Relaxed structures from a DFT study of interstitial H in amorphous Ga-Zn oxide (Ga:Zn = 1:1)

They can include metastable forms and reference structures, such as a clean host or a free molecule. Learned potentials proposed many of the starting structures, and made any amorphous part.

A periodic cell (Ga36HO90Zn36, charge +1), relaxed in r2SCAN:
163
Lattice="12.7133 0 0 0 12.7133 0 0 0 12.7133" pbc="T T T"
Zn 3.665 9.009 0.019
O 3.003 1.532 0.115
Zn 2.593 12.156 0.132
Ga 6.926 9.321 0.226
O 9.597 3.61 0.316
Ga 4.441 6.097 0.421
O 5.238 9.988 0.481
O 8.032 10.748 0.548
O 12.505 9.104 0.707
Ga 1.458 2.356 0.795
O 2.984 5.018 0.815
O 0.422 6.481 0.799
Zn 5.002 1.729 0.911
O 6.968 2.527 1.017
Zn 12.332 12.326 1.091
Ga 7.719 12.475 1.146
O 5.795 12.603 1.075
O 7.485 7.97 1.318
O 10.711 11.361 1.421
O 0.152 1.331 1.5
Ga 6.344 4.175 1.482
O 3.026 8.127 1.646
Zn 9.324 8.233 1.678
Zn 9.556 4.873 1.769
Zn 1.176 7.964 1.804
O 3.139 11.397 1.871
O 10.391 6.612 1.986
Ga 4.949 11.125 1.954
O 4.793 3.318 2.179
O 5.13 6.322 2.174
Ga 11.744 9.842 2.303
O 1.782 3.123 2.432
O 7.596 4.908 2.627
Ga 3.127 4.298 2.707
Zn 6.958 6.8 2.721
O 0.205 11.177 2.66
O 8.227 0.008 2.854
O 10.029 9.463 3.046
Ga 3.813 7.312 3.077
Zn 9.854 11.743 3.224
O 12.598 8.298 3.291
O 6.058 10.727 3.31
Ga 1.872 11.32 3.295
Zn 0.766 1.626 3.403
O 9.921 3.914 3.434
Ga 11.484 6.793 3.461
O 2.742 5.908 3.591
O 12.494 5.296 3.759
Ga 5.149 2.479 3.875
O 4.939 0.696 3.976
Zn 6.676 12.465 4.018
O 1.861 0.227 4.106
Ga 8.244 3.758 4.158
O 4.543 8.408 4.318
O 2.024 9.758 4.3
Ga 11.477 3.927 4.399
O 7.606 7.645 4.414
Zn 6.349 9.199 4.374
O 6.853 2.624 4.473
O 3.775 3.518 4.475
O 12.208 2.313 4.646
Zn 9.499 8.609 4.718
Zn 1.354 5.612 4.874
O 10.528 12.205 4.937
O 10.739 7.188 5.107
Zn 0.459 8.879 5.146
Zn 3.407 0.318 5.184
Ga 3.512 9.607 5.312
Zn 10.854 1.242 5.555
O 8.187 4.909 5.645
O 9.194 2.434 5.71
O 3.901 11.287 5.844
Ga 7.495 6.58 5.939
O 7.067 12.385 5.987
Zn 7.497 1.571 6.11
Ga 3.062 3.356 6.143
O 0.903 7.09 6.134
O 1.463 4.17 6.152
O 9.508 9.764 6.214
O 11.183 4.514 6.253
O 6.304 9.605 6.296
Zn 11.126 10.987 6.271
Zn 11.62 6.439 6.638
O 3.133 1.585 6.723
Ga 9.471 3.957 6.711
O 5.713 6.626 6.672
O 12.682 9.944 6.655
Zn 8.132 10.979 6.723
Zn 5.522 11.443 6.792
O 3.488 8.552 6.899
Zn 0.001 3.366 7.129
O 4.432 3.844 7.331
Ga 5.341 8.399 7.269
O 11.453 1.919 7.375
O 8.417 7.015 7.433
Ga 2.152 7.382 7.458
O 6.826 2.079 7.862
Ga 4.913 5.484 7.896
Zn 9.119 8.708 7.862
Zn 4.953 2.085 7.995
O 10.807 11.869 8.1
Zn 0.973 10.363 8.21
Zn 2.223 1.129 8.374
O 8.901 4.047 8.44
O 3.15 6.047 8.37
O 11.681 6.311 8.611
O 8.182 10.304 8.565
Ga 10.851 0.897 8.741
O 5.188 11.077 8.66
Zn 7.908 5.776 8.827
O 1.255 8.3 8.787
O 2.044 11.864 8.791
O 1.124 3.594 8.864
O 5.749 8.529 9.02
Ga 8.037 2.553 9.135
O 10.603 8.891 9.118
O 4.068 1.005 9.282
Ga 12.172 7.951 9.301
O 6.013 5.588 9.414
O 9.094 1.061 9.48
Ga 2.468 4.674 9.539
Ga 6.652 10.142 9.54
Ga 10.826 10.678 9.483
Ga 3.777 11.838 9.491
Ga 10.75 5.412 10.004
O 12.631 10.601 10.018
O 11.987 1.051 10.158
O 11.267 3.645 10.239
O 9.098 6.229 10.213
Ga 0.189 2.699 10.251
O 1.74 1.513 10.355
O 3.83 3.674 10.369
Zn 5.741 7.374 10.522
Zn 0.679 12.445 10.458
Zn 2.01 7.664 10.672
O 6.937 11.637 10.681
Ga 8.561 12.479 10.745
O 7.336 3.002 10.798
Zn 5.701 4.233 10.844
Ga 3.504 1.875 10.93
O 1.816 5.787 10.859
O 9.946 11.315 10.941
Zn 8.924 7.828 11.133
O 12.606 8.104 11.078
H 6.06 1.945 11.201
O 7.172 8.729 11.169
O 3.751 11.829 11.319
O 2.265 9.32 11.518
O 5.274 1.542 11.634
O 11.264 5.807 11.758
O 4.337 7.319 11.798
Ga 0.522 9.865 11.756
Zn 5.545 12.148 11.845
O 0.612 3.523 12.237
Zn 11.279 3.91 12.236
O 0.779 11.686 12.31
O 8.448 0.701 12.375
Ga 8.244 2.557 12.432
O 10.066 8.47 12.516
O 5.859 4.994 12.615
Ga 1.387 5.261 12.584
Ga 11.71 7.386 12.603
Zn 9.881 10.462 12.665

A periodic cell (Ga36HO90Zn36, charge +1), relaxed in HSE06:
163
Lattice="12.7133 0 0 0 12.7133 0 0 0 12.7133" pbc="T T T"
Zn 3.667 8.979 0.033
O 2.997 1.538 0.105
Zn 2.605 12.158 0.126
Ga 6.924 9.306 0.238
O 9.595 3.599 0.316
Ga 4.445 6.082 0.428
O 5.239 9.966 0.494
O 8.028 10.737 0.538
O 12.506 9.111 0.691
Ga 1.455 2.357 0.794
O 2.982 5.019 0.822
O 0.422 6.487 0.784
Zn 5.002 1.721 0.907
O 6.964 2.521 1.007
Zn 12.339 12.324 1.086
Ga 7.719 12.458 1.137
O 5.798 12.591 1.064
O 7.494 7.968 1.336
O 10.715 11.357 1.416
O 0.151 1.334 1.493
Ga 6.345 4.16 1.484
O 3.018 8.121 1.666
Zn 9.336 8.213 1.687
Zn 9.549 4.845 1.788
Zn 1.168 7.963 1.799
Ga 4.95 11.116 1.944
O 3.145 11.401 1.869
O 10.367 6.584 2.027
O 4.798 3.311 2.184
O 5.128 6.32 2.176
Ga 11.746 9.841 2.291
O 1.792 3.115 2.427
O 7.586 4.891 2.635
O 0.215 11.164 2.64
Ga 3.131 4.288 2.708
Zn 6.959 6.786 2.725
O 8.221 12.708 2.84
O 10.044 9.454 3.039
Ga 3.811 7.298 3.08
Zn 9.865 11.764 3.217
O 12.594 8.296 3.283
O 6.044 10.718 3.308
Ga 1.873 11.316 3.286
Zn 0.759 1.624 3.398
O 9.909 3.892 3.452
Ga 11.479 6.798 3.471
O 2.752 5.892 3.596
O 12.48 5.3 3.776
Ga 5.153 2.48 3.879
O 4.94 0.705 3.972
Zn 6.668 12.454 4.008
O 1.856 0.219 4.096
Ga 8.235 3.759 4.175
O 4.53 8.395 4.322
O 2.029 9.761 4.293
Ga 11.467 3.929 4.404
O 7.597 7.641 4.424
Zn 6.33 9.192 4.38
O 6.848 2.631 4.486
O 3.781 3.514 4.476
O 12.207 2.324 4.64
Zn 9.502 8.612 4.715
Zn 1.355 5.603 4.872
O 10.555 12.214 4.925
O 10.752 7.203 5.117
Zn 0.468 8.88 5.141
Zn 3.399 0.32 5.172
Ga 3.509 9.603 5.306
Zn 10.859 1.252 5.554
O 9.188 2.433 5.725
O 8.184 4.916 5.653
O 3.895 11.283 5.824
Ga 7.487 6.585 5.948
O 7.065 12.383 5.975
Zn 7.49 1.569 6.118
Ga 3.072 3.36 6.142
O 0.915 7.088 6.135
O 1.473 4.162 6.153
O 9.505 9.778 6.2
O 11.172 4.513 6.258
O 6.288 9.602 6.301
Zn 11.127 10.995 6.274
Zn 11.633 6.431 6.636
O 12.702 9.97 6.636
O 3.145 1.593 6.72
Ga 9.463 3.954 6.714
O 5.71 6.634 6.694
Zn 8.128 10.982 6.718
Zn 5.511 11.442 6.769
O 3.487 8.554 6.895
Zn 0.002 3.373 7.129
O 4.435 3.857 7.329
Ga 5.334 8.404 7.281
O 11.461 1.918 7.38
O 8.394 7.03 7.442
Ga 2.158 7.385 7.456
O 6.82 2.055 7.875
Ga 4.91 5.49 7.908
Zn 9.127 8.72 7.851
Zn 4.947 2.095 7.995
O 10.809 11.881 8.106
Zn 0.977 10.377 8.201
Zn 2.229 1.127 8.368
O 8.878 4.031 8.432
O 3.147 6.049 8.371
O 11.687 6.322 8.615
O 8.167 10.302 8.552
O 5.189 11.123 8.648
Ga 10.851 0.904 8.743
Zn 7.92 5.772 8.831
O 1.261 8.303 8.779
O 2.052 11.876 8.787
O 1.121 3.611 8.872
O 5.709 8.569 9.037
Ga 8.029 2.541 9.138
O 10.643 8.921 9.056
O 4.06 1.022 9.289
Ga 12.18 7.965 9.285
O 6.013 5.601 9.419
O 9.094 1.058 9.485
Ga 2.465 4.683 9.546
Ga 6.633 10.171 9.508
Ga 10.845 10.687 9.481
Ga 3.777 11.858 9.49
Ga 10.772 5.426 10.01
O 12.643 10.613 10.018
O 11.988 1.065 10.154
Ga 0.189 2.707 10.247
O 11.278 3.661 10.242
O 9.115 6.22 10.21
O 1.737 1.529 10.349
O 3.828 3.685 10.368
Zn 5.735 7.392 10.529
Zn 0.679 12.46 10.46
Zn 2.001 7.671 10.659
O 6.945 11.621 10.681
Ga 8.566 12.468 10.742
O 7.333 2.988 10.802
Zn 5.707 4.24 10.847
Ga 3.496 1.892 10.929
O 1.822 5.792 10.868
O 9.947 11.303 10.933
O 12.605 8.12 11.059
H 6.054 1.951 11.207
Zn 8.892 7.766 11.204
O 7.168 8.684 11.2
O 3.761 11.821 11.311
O 2.268 9.31 11.533
O 5.268 1.549 11.63
O 11.265 5.817 11.762
O 4.335 7.3 11.81
Ga 0.537 9.875 11.752
Zn 5.55 12.161 11.831
O 0.616 3.53 12.245
Zn 11.274 3.917 12.233
O 0.789 11.692 12.303
O 8.444 0.69 12.369
Ga 8.244 2.546 12.431
O 10.074 8.454 12.53
O 5.859 4.983 12.626
Ga 1.391 5.262 12.587
Ga 11.729 7.399 12.58
Zn 9.877 10.454 12.663

A periodic cell (Ga36HO90Zn36, charge -1), relaxed in r2SCAN:
163
Lattice="12.7133 0 0 0 12.7133 0 0 0 12.7133" pbc="T T T"
O 2.916 1.526 0.13
Zn 3.681 8.985 0.054
Zn 2.649 12.159 0.133
Ga 6.899 9.454 0.317
O 9.665 3.588 0.447
Ga 4.411 6.037 0.37
O 8.034 10.847 0.643
O 12.45 9.095 0.682
O 5.192 9.909 0.694
Zn 4.955 1.814 0.837
Ga 1.391 2.346 0.806
O 2.921 5.016 0.826
O 0.326 6.46 0.771
O 5.79 12.679 1.041
O 7.043 2.508 1.116
Zn 12.335 12.3 1.084
Ga 7.704 12.586 1.193
O 7.477 8.058 1.368
O 10.709 11.322 1.41
O 0.079 1.328 1.515
Ga 6.33 4.137 1.522
O 2.939 8.127 1.652
Zn 9.318 8.255 1.732
Zn 9.542 4.871 1.845
Zn 1.102 7.928 1.77
O 3.151 11.451 1.896
Ga 4.969 11.22 1.979
O 5.103 6.35 2.12
O 10.314 6.613 2.096
O 4.771 3.287 2.222
Ga 11.727 9.84 2.299
O 1.721 3.126 2.439
O 0.227 11.142 2.638
Ga 3.094 4.271 2.716
O 7.549 4.914 2.675
Zn 6.922 6.824 2.7
O 8.22 0.046 2.918
Ga 3.791 7.323 3.043
O 10.026 9.482 3.101
Zn 9.829 11.723 3.23
O 12.586 8.304 3.296
Ga 1.887 11.302 3.29
Zn 0.741 1.595 3.411
O 6.041 10.785 3.377
O 9.887 3.899 3.499
Ga 11.466 6.81 3.51
O 2.757 5.895 3.593
O 12.482 5.31 3.777
Ga 5.109 2.446 3.918
O 1.845 0.207 4.099
O 4.919 0.668 4.058
Zn 6.689 12.485 4.119
Ga 8.199 3.735 4.194
O 4.543 8.398 4.296
O 2.073 9.758 4.314
Ga 11.473 3.93 4.414
O 7.582 7.647 4.416
Zn 6.335 9.217 4.395
O 6.811 2.608 4.547
O 3.705 3.467 4.482
O 12.186 2.307 4.637
Zn 9.464 8.608 4.771
Zn 1.366 5.625 4.876
O 10.554 12.199 4.93
Zn 0.492 8.909 5.144
Zn 3.358 0.278 5.235
O 10.756 7.224 5.16
Ga 3.556 9.589 5.346
Zn 10.842 1.237 5.572
O 8.156 4.905 5.658
O 9.177 2.43 5.777
Ga 7.438 6.574 5.94
O 3.9 11.271 5.921
O 0.946 7.126 6.122
O 7.05 12.393 6.106
Zn 7.477 1.589 6.235
Ga 3.002 3.296 6.161
O 1.453 4.214 6.178
O 11.187 4.526 6.249
O 6.281 9.568 6.343
O 9.485 9.773 6.251
Zn 11.109 10.969 6.293
O 0.038 10.027 6.618
O 2.861 1.541 6.673
Ga 9.468 3.998 6.713
Zn 11.664 6.449 6.652
O 5.673 6.585 6.681
Zn 8.097 10.939 6.826
O 3.544 8.541 6.932
Zn 5.511 11.396 6.894
Zn 0.004 3.387 7.155
O 4.439 3.752 7.269
O 11.5 1.906 7.37
O 8.362 7.014 7.413
Ga 5.389 8.35 7.392
Ga 2.201 7.373 7.455
Ga 4.935 5.382 7.905
Zn 9.133 8.641 7.94
O 6.925 2.211 7.993
O 10.822 11.883 8.109
Zn 0.995 10.347 8.226
Zn 5.07 2.23 8.27
O 3.163 6.003 8.336
Zn 2.253 1.058 8.383
O 9.053 4.138 8.473
O 11.833 6.269 8.587
O 8.197 10.24 8.638
Ga 10.902 0.902 8.745
O 1.333 8.299 8.802
O 5.193 10.925 8.752
O 1.052 3.645 8.885
Zn 7.879 5.811 8.898
O 10.8 8.955 8.868
O 2.099 11.804 8.861
O 5.853 8.377 9.129
Ga 8.199 2.661 9.23
O 4.112 0.958 9.261
Ga 12.24 7.925 9.283
O 6.053 5.302 9.362
O 9.179 1.103 9.501
Ga 2.427 4.695 9.522
Ga 10.848 10.67 9.479
Ga 3.826 11.788 9.559
Ga 6.703 10.115 9.701
Ga 10.75 5.413 9.916
O 9.286 6.517 9.947
O 12.653 10.626 10.038
O 12.008 1.049 10.191
O 11.25 3.641 10.24
O 3.773 3.66 10.245
O 1.758 1.509 10.314
Ga 0.187 2.706 10.265
Zn 0.71 12.448 10.483
O 6.975 11.842 10.598
Zn 5.963 7.249 10.697
Zn 2.156 7.672 10.68
Ga 8.638 12.54 10.777
Ga 3.499 1.895 10.938
O 7.655 3.228 10.874
Zn 5.743 3.888 10.914
O 1.797 5.812 10.86
O 9.967 11.295 10.949
O 12.602 8.121 11.064
O 7.15 9.055 11.249
Zn 8.588 7.511 11.425
O 3.889 11.912 11.378
O 2.292 9.342 11.534
O 5.249 1.899 11.612
H 7.211 6.505 11.553
O 11.187 5.81 11.711
Zn 5.659 12.66 11.66
O 4.303 7.293 11.768
Ga 0.534 9.86 11.752
O 0.587 3.518 12.22
Zn 11.239 3.938 12.216
O 0.82 11.677 12.33
O 8.528 0.738 12.425
Ga 8.287 2.59 12.492
Ga 11.644 7.398 12.526
O 9.963 8.394 12.528
Ga 1.344 5.265 12.572
O 5.725 4.816 12.651
Zn 9.816 10.409 12.659

A periodic cell (Ga36HO90Zn36, charge -1), relaxed in HSE06:
163
Lattice="12.7133 0 0 0 12.7133 0 0 0 12.7133" pbc="T T T"
O 2.906 1.533 0.122
Zn 3.684 8.96 0.071
Zn 2.652 12.168 0.134
Ga 6.902 9.446 0.313
O 9.664 3.586 0.436
Ga 4.421 6.029 0.384
O 8.033 10.838 0.64
O 12.451 9.101 0.673
O 5.197 9.908 0.682
Zn 4.954 1.808 0.834
Ga 1.389 2.352 0.806
O 2.925 5.02 0.833
O 0.335 6.469 0.759
O 5.793 12.673 1.036
O 7.047 2.505 1.108
Zn 12.341 12.3 1.085
Ga 7.702 12.575 1.185
O 7.48 8.052 1.362
O 10.714 11.323 1.414
O 0.083 1.331 1.51
Ga 6.335 4.124 1.52
O 2.935 8.132 1.679
Zn 9.323 8.234 1.724
Zn 1.098 7.934 1.767
Zn 9.543 4.848 1.855
O 3.156 11.452 1.896
Ga 4.97 11.211 1.964
O 5.1 6.351 2.13
O 10.304 6.593 2.117
O 4.779 3.283 2.225
Ga 11.726 9.839 2.293
O 1.734 3.122 2.435
O 0.236 11.129 2.623
Ga 3.102 4.266 2.716
O 7.544 4.906 2.674
Zn 6.923 6.819 2.696
O 8.21 0.03 2.909
Ga 3.787 7.312 3.053
O 10.035 9.465 3.087
Zn 9.838 11.744 3.225
O 12.582 8.303 3.293
Ga 1.888 11.299 3.285
Zn 0.739 1.597 3.408
O 6.025 10.773 3.369
O 9.875 3.884 3.514
Ga 11.462 6.816 3.514
O 2.763 5.881 3.598
O 12.467 5.314 3.792
Ga 5.118 2.449 3.92
O 1.843 0.201 4.09
O 4.923 0.679 4.061
Zn 6.676 12.467 4.111
Ga 8.185 3.751 4.196
O 4.527 8.39 4.306
O 2.071 9.769 4.321
Ga 11.461 3.933 4.421
O 7.572 7.643 4.422
Zn 6.314 9.209 4.402
O 3.718 3.468 4.481
O 12.18 2.317 4.625
O 6.813 2.619 4.552
Zn 9.468 8.611 4.765
Zn 1.364 5.617 4.874
O 10.58 12.203 4.92
Zn 0.498 8.907 5.146
Zn 3.354 0.279 5.226
O 10.762 7.231 5.163
Ga 3.55 9.589 5.348
Zn 10.85 1.244 5.571
O 8.156 4.911 5.66
O 9.179 2.42 5.799
Ga 7.433 6.577 5.946
O 3.899 11.269 5.912
O 0.956 7.121 6.125
O 7.045 12.385 6.096
Zn 7.478 1.58 6.235
Ga 3.012 3.3 6.154
O 1.458 4.2 6.169
O 9.48 9.779 6.242
O 11.176 4.523 6.255
O 6.269 9.566 6.347
Zn 11.106 10.975 6.298
Zn 11.67 6.442 6.647
O 0.038 10.03 6.616
O 2.888 1.549 6.674
Ga 9.458 3.991 6.713
O 5.672 6.589 6.691
Zn 8.084 10.93 6.824
O 3.54 8.543 6.932
Zn 5.502 11.392 6.894
Zn 0.006 3.39 7.158
O 4.434 3.767 7.269
O 11.525 1.892 7.375
O 8.346 7.023 7.419
Ga 5.383 8.351 7.396
Ga 2.203 7.374 7.457
Ga 4.933 5.389 7.911
Zn 9.132 8.651 7.934
O 6.911 2.172 7.998
O 10.825 11.887 8.119
Zn 0.995 10.358 8.22
Zn 5.055 2.233 8.255
O 3.16 6.006 8.338
Zn 2.26 1.05 8.377
O 9.024 4.112 8.461
O 11.835 6.289 8.59
O 8.179 10.237 8.632
Ga 10.903 0.906 8.747
O 1.333 8.302 8.797
O 5.192 10.945 8.759
O 1.052 3.663 8.892
Zn 7.891 5.797 8.901
O 10.801 8.967 8.868
O 2.102 11.81 8.861
O 5.825 8.393 9.133
Ga 8.182 2.642 9.223
O 4.106 0.965 9.266
Ga 12.241 7.944 9.276
O 6.053 5.301 9.357
O 9.182 1.1 9.501
Ga 2.43 4.702 9.528
Ga 10.857 10.676 9.483
Ga 3.823 11.799 9.563
Ga 6.696 10.12 9.702
Ga 10.778 5.433 9.927
O 9.298 6.501 9.95
O 12.657 10.63 10.04
O 12.009 1.063 10.187
O 3.77 3.661 10.241
O 11.263 3.66 10.237
O 1.754 1.522 10.306
Ga 0.19 2.714 10.259
Zn 0.706 12.46 10.486
O 6.98 11.84 10.604
Zn 5.951 7.266 10.701
Zn 2.137 7.681 10.671
Ga 8.639 12.538 10.775
Ga 3.493 1.903 10.935
O 7.648 3.2 10.87
Zn 5.745 3.895 10.921
O 1.814 5.814 10.87
O 9.966 11.294 10.946
O 12.605 8.133 11.054
O 7.149 9.055 11.245
Zn 8.597 7.512 11.418
O 3.885 11.919 11.374
H 7.211 6.494 11.537
O 5.235 1.9 11.614
O 2.291 9.334 11.554
O 11.203 5.819 11.715
Zn 5.655 12.667 11.652
O 4.31 7.285 11.793
Ga 0.545 9.868 11.753
O 0.592 3.527 12.228
Zn 11.241 3.943 12.211
O 0.823 11.683 12.324
O 8.527 0.732 12.424
Ga 8.29 2.582 12.488
Ga 11.66 7.409 12.516
O 9.974 8.39 12.531
Ga 1.353 5.268 12.575
O 5.733 4.816 12.662
Zn 9.816 10.414 12.661

A periodic cell (Ga36HO90Zn36, charge +1), relaxed in r2SCAN:
163
Lattice="12.7133 0 0 0 12.7133 0 0 0 12.7133" pbc="T T T"
Zn 3.676 8.966 0.028
O 2.845 1.472 0.128
Zn 2.632 12.093 0.103
Ga 6.906 9.286 0.23
O 9.699 3.555 0.415
Ga 4.458 6.032 0.386
O 5.234 9.864 0.607
O 8.036 10.698 0.562
O 12.513 9.112 0.714
Ga 1.353 2.347 0.825
O 2.995 4.971 0.822
O 0.414 6.472 0.802
Zn 4.716 1.711 0.901
O 5.767 12.662 1.018
Zn 12.35 12.333 1.092
Ga 7.667 12.409 1.088
O 7.197 2.581 1.17
O 7.511 7.907 1.277
O 10.705 11.382 1.427
O 0.021 1.372 1.549
Ga 6.294 4.243 1.576
O 3.02 8.033 1.62
Zn 9.332 8.231 1.677
Zn 9.577 4.87 1.81
Zn 1.169 7.953 1.822
H 7.634 2.162 1.935
Ga 4.979 11.151 1.914
O 3.159 11.391 1.869
O 10.389 6.608 2.008
O 4.814 3.239 2.179
O 5.164 6.228 2.166
Ga 11.735 9.852 2.31
O 1.774 3.089 2.454
Ga 3.113 4.267 2.721
O 7.604 4.911 2.684
Zn 6.982 6.822 2.743
O 0.212 11.179 2.654
O 8.203 0.145 2.763
O 10.027 9.457 3.041
Ga 3.843 7.269 3.053
Zn 9.852 11.864 3.178
O 12.596 8.307 3.298
O 6.123 10.773 3.274
Ga 1.889 11.306 3.279
Zn 0.741 1.595 3.43
O 9.925 3.912 3.475
Ga 11.48 6.806 3.481
O 2.764 5.884 3.6
O 12.504 5.311 3.763
Ga 5.152 2.448 3.91
O 4.937 0.675 4
Zn 6.703 12.49 4.027
O 1.866 0.211 4.094
Ga 8.259 3.778 4.229
O 4.571 8.405 4.263
O 2.04 9.738 4.274
O 6.891 2.58 4.425
Ga 11.5 3.937 4.408
O 7.602 7.663 4.433
Zn 6.356 9.243 4.363
O 3.79 3.51 4.474
O 12.212 2.318 4.675
Zn 9.499 8.635 4.729
Zn 1.366 5.62 4.883
O 10.488 12.238 4.923
O 10.734 7.204 5.123
Zn 0.469 8.899 5.148
Zn 3.393 0.3 5.202
Ga 3.531 9.583 5.282
Zn 10.843 1.263 5.576
O 9.185 2.468 5.746
O 8.176 4.929 5.692
O 3.913 11.263 5.822
Ga 7.478 6.607 5.97
O 7.066 12.401 6.007
O 0.904 7.104 6.13
Zn 7.504 1.582 6.172
Ga 3.076 3.342 6.154
O 1.487 4.176 6.155
O 9.496 9.778 6.235
O 11.207 4.533 6.252
O 6.297 9.599 6.298
Zn 11.105 11.003 6.257
Zn 11.629 6.458 6.647
O 12.692 9.993 6.632
O 3.095 1.572 6.714
Ga 9.499 3.998 6.734
O 5.703 6.616 6.705
Zn 8.1 10.968 6.766
Zn 5.509 11.436 6.806
O 3.496 8.545 6.872
Zn 0.014 3.382 7.135
O 4.473 3.827 7.301
Ga 5.341 8.394 7.292
O 11.459 1.931 7.382
Ga 2.163 7.384 7.449
O 8.392 7.024 7.471
O 6.883 2.166 7.92
Ga 4.924 5.454 7.945
Zn 9.116 8.708 7.89
Zn 5.009 2.159 8.128
O 10.816 11.868 8.096
Zn 0.978 10.365 8.207
Zn 2.273 1.09 8.37
O 3.147 6.045 8.354
O 8.996 4.108 8.471
O 11.671 6.305 8.615
O 8.16 10.29 8.604
Ga 10.874 0.891 8.738
O 5.198 11.053 8.673
O 1.257 8.301 8.778
O 2.081 11.839 8.821
O 1.04 3.679 8.879
Zn 7.865 5.77 8.867
O 5.719 8.506 9.048
O 10.631 8.902 9.103
Ga 8.133 2.611 9.176
O 4.119 0.994 9.315
Ga 12.178 7.932 9.31
O 9.123 1.062 9.466
Ga 2.424 4.712 9.532
O 6.005 5.486 9.468
Ga 10.851 10.681 9.485
Ga 3.806 11.816 9.532
Ga 6.636 10.123 9.605
Ga 10.703 5.394 9.987
O 12.651 10.617 10.022
O 11.989 1.048 10.172
Ga 0.164 2.71 10.236
O 9.084 6.269 10.211
O 1.74 1.535 10.292
O 11.227 3.632 10.274
O 3.769 3.69 10.29
Zn 5.756 7.272 10.497
Zn 0.699 12.46 10.46
Zn 2.023 7.696 10.664
O 6.932 11.693 10.689
Ga 8.577 12.479 10.713
O 7.59 3.163 10.839
Ga 3.478 1.917 10.941
O 1.824 5.826 10.879
O 9.954 11.312 10.94
Zn 5.698 3.86 10.962
O 12.627 8.121 11.08
Zn 8.915 7.845 11.154
O 7.156 8.745 11.162
O 3.873 11.89 11.352
O 2.293 9.352 11.52
Zn 5.621 12.684 11.635
O 5.207 1.917 11.722
O 11.25 5.832 11.733
O 4.375 7.288 11.808
Ga 0.534 9.874 11.762
O 0.613 3.538 12.24
Zn 11.314 3.958 12.258
O 0.79 11.693 12.314
O 8.434 0.698 12.362
Ga 8.385 2.558 12.377
O 10.08 8.48 12.519
O 5.867 4.882 12.64
Ga 1.404 5.268 12.591
Ga 11.721 7.393 12.592
Zn 9.891 10.466 12.667
